Relaxed surfaces of Hf5MnSb2 (I4/mcm)

Miller indices refer to the conventional cell with roughly a = 10.8 Å, c = 5.5 Å. A slab's termination, or an adsorbate's site, needn't be the most stable one. Unless it was free, the lattice is the bulk crystal's, which may come from another functional.

A (100) slab (20 Hf, 4 Mn and 8 Sb atoms, net moment 6.1 μB), relaxed in r2SCAN:
32
Lattice="5.5123 0 0 0 10.9567 0 0 0 24.9791" pbc="T T F"
Hf 0 0.743 7.814
Hf 2.756 10.214 7.814
Sb 0 3.593 7.882
Sb 2.756 7.364 7.882
Hf 2.756 2.221 8.888
Hf 0 8.736 8.888
Hf 1.378 5.478 9.638
Hf 4.134 5.478 9.638
Mn 1.378 0 9.855
Mn 4.134 0 9.855
Hf 0 2.23 10.616
Hf 2.756 8.727 10.616
Sb 2.756 3.707 11.466
Sb 0 7.249 11.466
Hf 2.756 0.821 12.043
Hf 0 10.136 12.043
Hf 0 4.658 12.936
Hf 2.756 6.299 12.936
Sb 0 1.771 13.513
Sb 2.756 9.186 13.513
Hf 2.756 3.249 14.363
Hf 0 7.708 14.363
Mn 1.378 5.478 15.124
Mn 4.134 5.478 15.124
Hf 1.378 0 15.341
Hf 4.134 0 15.341
Hf 0 3.257 16.091
Hf 2.756 7.699 16.091
Sb 2.756 1.886 17.097
Sb 0 9.071 17.097
Hf 2.756 4.736 17.165
Hf 0 6.221 17.165

A (110) slab (20 Hf, 4 Mn and 8 Sb atoms, net moment 5.5 μB), relaxed in r2SCAN with the first 13 atoms held:
32
Lattice="5.5123 0 0 2.7562 7.7475 0 0 0 28.7806" pbc="T T F"
Hf 5.512 1.023 11.819
Hf 5.512 6.724 11.819
Sb 2.756 1.343 13.533
Hf 1.378 3.874 13.533
Hf 4.134 3.874 13.533
Sb 2.756 6.405 13.533
Hf 5.512 1.023 15.248
Hf 5.512 6.724 15.248
Sb 5.512 3.874 16.064
Hf 2.756 2.159 16.384
Hf 2.756 5.588 16.384
Mn 1.378 0 17.407
Mn 4.134 0 17.407
Hf 2.756 0.831 7.691
Hf 2.756 6.917 7.691
Sb 2.756 3.874 8.006
Hf 5.512 2.087 8.71
Hf 5.512 5.66 8.71
Mn 1.378 0 9.723
Mn 4.134 0 9.723
Hf 2.756 2.204 10.642
Hf 2.756 5.544 10.642
Sb 5.512 3.874 11.008
Hf 5.512 2.162 18.439
Hf 5.512 5.586 18.439
Sb 2.756 3.874 18.668
Hf 2.756 1.026 19.646
Hf 2.756 6.722 19.646
Hf 4.165 3.874 21.085
Hf 6.859 3.874 21.085
Sb 5.512 1.341 21.341
Sb 5.512 6.406 21.341

A (310) slab (40 Hf, 8 Mn and 16 Sb atoms, net moment 8.7 μB), relaxed in r2SCAN with the first 32 atoms held:
64
Lattice="5.5123 0 0 2.7562 17.324 0 0 0 30.6477" pbc="T T F"
Hf 5.512 8.514 11.88
Hf 2.756 0.051 12.278
Sb 2.756 2.933 12.753
Sb 5.512 14.46 12.822
Hf 2.756 12.783 13.303
Hf 2.756 8.005 13.404
Mn 4.134 10.394 13.354
Mn 6.89 10.394 13.354
Sb 5.512 6.329 13.885
Sb 5.512 0.532 13.954
Hf 5.512 3.414 14.43
Hf 5.512 12.275 14.828
Hf 2.756 4.939 14.938
Hf 4.134 15.592 15.086
Hf 6.89 15.592 15.086
Hf 5.512 8.921 15.235
Hf 2.756 1.584 15.345
Hf 2.756 10.445 15.743
Sb 2.756 13.328 16.218
Sb 2.756 7.53 16.287
Mn 1.378 3.465 16.819
Mn 4.134 3.465 16.819
Hf 5.512 5.854 16.768
Hf 5.512 1.076 16.869
Sb 5.512 10.926 17.419
Sb 5.512 16.724 17.35
Hf 5.512 13.809 17.894
Hf 2.756 5.346 18.292
Hf 2.756 15.333 18.403
Hf 1.378 8.662 18.551
Hf 4.134 8.662 18.551
Hf 2.756 1.991 18.699
Hf 5.512 17.174 7.834
Hf 5.512 1.36 8.298
Hf 2.756 15.658 8.569
Sb 5.512 4.041 9.278
Hf 2.756 2.364 9.795
Hf 5.512 15.002 10.005
Mn 4.14 17.306 9.975
Mn 6.885 17.306 9.975
Sb 2.756 13.11 10.168
Sb 2.756 7.527 10.432
Hf 2.756 10.292 11.158
Hf 5.512 1.853 11.392
Hf 1.378 5.204 11.589
Hf 4.135 5.204 11.589
Hf 5.512 11.835 11.593
Hf 2.756 15.785 11.788
Hf 2.756 12.006 18.785
Hf 5.512 3.543 19.266
Sb 5.512 0.569 19.686
Sb 5.512 6.396 19.692
Mn 4.139 13.892 20.222
Mn 6.886 13.892 20.222
Hf 5.512 16.281 20.228
Hf 5.512 11.49 20.38
Sb 2.756 3.979 20.94
Sb 2.756 9.83 20.876
Hf 2.756 15.74 21.798
Hf 1.421 1.577 21.876
Hf 4.091 1.577 21.876
Hf 2.756 12.526 21.885
Hf 5.512 13.971 22.384
Sb 5.512 16.704 23.276

A (210) slab (50 Hf, 10 Mn and 20 Sb atoms, net moment 11.8 μB), relaxed in r2SCAN with the first 45 atoms held:
80
Lattice="5.5123 0 0 0 24.4998 0 0 0 30.4224" pbc="T T F"
Sb 0 4.851 12.4
Hf 2.756 20.325 12.404
Hf 2.756 23.703 12.475
Hf 2.756 12.328 12.913
Hf 0 21.762 13.122
Hf 1.378 2.45 13.2
Hf 4.134 2.45 13.2
Sb 0 10.6 13.152
Mn 1.378 14.7 13.2
Mn 4.134 14.7 13.2
Sb 0 18.799 13.249
Hf 0 7.638 13.278
Hf 2.756 17.072 13.488
Hf 2.756 5.696 13.925
Sb 0 0.049 14.001
Hf 2.756 9.075 13.997
Sb 2.756 22.001 14.85
Hf 0 12.975 14.854
Hf 0 16.353 14.925
Hf 0 4.978 15.363
Sb 2.756 3.25 15.602
Hf 2.756 14.412 15.572
Hf 2.756 0.288 15.728
Mn 1.378 7.35 15.65
Mn 4.134 7.35 15.65
Sb 2.756 11.449 15.699
Hf 1.378 19.6 15.65
Hf 4.134 19.6 15.65
Hf 0 9.722 15.938
Hf 0 1.725 16.447
Hf 0 22.846 16.375
Sb 2.756 17.199 16.451
Hf 2.756 5.625 17.304
Sb 0 14.651 17.3
Hf 2.756 9.003 17.375
Hf 2.756 22.128 17.813
Hf 0 7.062 18.022
Mn 1.378 0 18.1
Mn 4.134 0 18.1
Sb 0 4.1 18.149
Hf 1.378 12.25 18.1
Hf 4.134 12.25 18.1
Sb 0 20.4 18.052
Hf 0 17.438 18.178
Hf 2.756 2.372 18.388
Sb 0 19.689 7.378
Hf 1.336 17.319 8.454
Hf 4.176 17.319 8.454
Hf 0 22.259 8.659
Sb 0 14.811 9.017
Hf 2.756 20.414 8.985
Hf 2.756 23.612 9.35
Sb 2.756 12.201 9.891
Hf 0 19.655 10.462
Sb 2.756 1.645 10.721
Hf 2.756 14.979 10.757
Sb 2.756 17.977 10.772
Mn 1.374 22.019 10.811
Mn 4.138 22.019 10.811
Hf 1.415 9.85 10.872
Hf 4.098 9.85 10.872
Hf 0 24.43 10.984
Hf 0 13.05 11.381
Sb 2.756 7.373 11.519
Hf 0 16.432 11.543
Hf 2.756 15.53 18.796
Sb 0 9.782 18.944
Hf 2.756 18.947 18.893
Hf 0 1.448 19.718
Hf 0 22.828 19.655
Hf 0 14.797 20.304
Hf 2.756 24.371 20.261
Mn 1.373 17.184 20.466
Mn 4.139 17.184 20.466
Sb 2.756 13.063 20.562
Hf 0 19.464 20.764
Sb 2.756 21.379 20.869
Hf 2.756 15.575 21.922
Hf 2.756 18.616 22.092
Hf 0 17.006 22.606

A (110) slab (40 Hf, 8 Mn and 16 Sb atoms, net moment 7.2 μB), relaxed in r2SCAN:
64
Lattice="5.5123 0 0 0 15.495 0 0 0 30.495" pbc="T T F"
Sb 0 9.032 7.447
Sb 0 14.211 7.447
Hf 1.334 11.621 7.743
Hf 4.178 11.621 7.743
Hf 2.756 8.776 9.198
Hf 2.756 14.467 9.198
Hf 0 0.884 9.348
Hf 0 6.863 9.348
Sb 0 3.874 9.703
Sb 2.756 11.621 10.156
Hf 2.756 2.079 10.407
Hf 2.756 5.669 10.407
Hf 0 9.935 10.384
Hf 0 13.308 10.384
Mn 1.387 7.755 11.369
Mn 4.125 7.755 11.369
Mn 1.387 15.488 11.369
Mn 4.125 15.488 11.369
Hf 0 2.195 12.334
Hf 0 5.553 12.334
Hf 2.756 9.877 12.448
Hf 2.756 13.366 12.448
Sb 2.756 3.874 12.687
Sb 0 11.621 12.764
Hf 2.756 1.017 13.518
Hf 2.756 6.731 13.518
Hf 0 8.771 13.527
Hf 0 14.472 13.527
Sb 0 1.34 15.205
Hf 1.374 3.874 15.203
Hf 4.138 3.874 15.203
Sb 0 6.408 15.205
Sb 2.756 9.087 15.29
Hf 1.382 11.621 15.292
Hf 4.131 11.621 15.292
Sb 2.756 14.155 15.29
Hf 2.756 1.023 16.968
Hf 2.756 6.724 16.968
Hf 0 8.764 16.977
Hf 0 14.478 16.977
Sb 2.756 3.874 17.731
Sb 0 11.621 17.808
Hf 0 2.129 18.047
Hf 0 5.618 18.047
Hf 2.756 9.942 18.162
Hf 2.756 13.3 18.162
Mn 1.369 0.007 19.126
Mn 4.143 0.007 19.126
Mn 1.369 7.74 19.126
Mn 4.143 7.74 19.126
Hf 2.756 2.187 20.111
Hf 2.756 5.56 20.111
Hf 0 9.826 20.088
Hf 0 13.416 20.088
Sb 0 3.874 20.339
Sb 2.756 11.621 20.792
Hf 2.756 8.632 21.147
Hf 2.756 14.611 21.147
Hf 0 1.029 21.297
Hf 0 6.719 21.297
Hf 1.422 3.874 22.752
Hf 4.091 3.874 22.752
Sb 2.756 1.284 23.048
Sb 2.756 6.463 23.048
